Relaxed point defects in InGa3Se5 (P3m1)

Each is one defect in a periodic cell, named by the atoms that it adds and removes. Nearby atoms may have rearranged, and its site needn't be the most stable one. Unless it was free, the lattice is the bulk crystal's, which may come from another functional.

Se in place of one Ga atom (Ga20In7Se36, charge -4, atomic moments summing to 0.6 μB), relaxed in r2SCAN+rVV10:
63
Lattice="-7.7036 6.6715 0 -9.6295 -3.3358 0 -1.9259 3.3358 17.5434" pbc="T T T"
Se -9.759 -3.114 0.121
Se -7.623 0.106 0.108
Se -13.539 3.423 0.1
Se -9.703 3.559 0.101
Se -3.871 0.269 0.24
Ga -15.569 2.309 1.013
Ga -5.696 -0.975 1.146
Ga -9.603 -0.911 1.146
Ga -11.568 2.327 1.066
Ga -7.782 2.397 1.081
Ga -9.737 5.766 1.204
Ga -3.922 3.034 1.321
Se -15.392 2.119 3.371
Se -11.616 2.128 3.42
Se -7.652 2.143 3.409
Se -9.693 -1.168 3.473
Se -5.781 -1.145 3.499
Se -9.654 5.551 3.543
Se -3.794 1.97 3.707
In -9.635 1.013 5.091
In -15.432 4.345 5.056
In -11.573 4.331 5.146
In -7.721 4.33 5.053
In -13.494 0.892 5.183
In -5.691 1.005 5.367
In -2.03 1.047 5.5
Se -13.537 3.201 6.507
Se -9.63 3.218 6.539
Se -7.738 -0.121 6.557
Se -5.874 3.284 6.646
Se -7.673 6.54 6.563
Se -11.52 0.033 6.723
Se -11.584 6.417 6.826
Se -5.734 5.364 9.532
Se -9.692 -1.119 9.561
Se -13.443 5.505 9.682
Se -7.71 2.138 9.788
Se -3.842 2.137 9.826
Se -11.545 2.181 9.813
Se -9.563 5.504 9.861
Ga -15.451 4.303 10.481
Ga -9.634 0.994 10.906
Ga -5.805 1.012 10.926
Ga -13.513 1.071 10.892
Ga -11.568 4.417 10.928
Ga -7.596 4.387 10.904
Ga -9.543 7.771 10.941
Se -15.957 4.169 12.704
Ga -7.537 4.431 13.334
Ga -3.892 4.429 13.34
Ga -9.699 1.005 13.352
Ga -11.615 4.538 13.354
Ga -13.488 7.647 13.36
Ga -9.513 7.835 13.387
Se -11.569 2.285 14.34
Se -9.515 5.516 14.319
Se -7.731 2.139 14.355
Se -3.884 2.192 14.355
Se -5.7 5.339 14.618
Se -13.314 5.621 14.577
Se -17.681 5.799 14.774
Se -8.121 6.925 17.329
Se -13.172 3.572 17.436
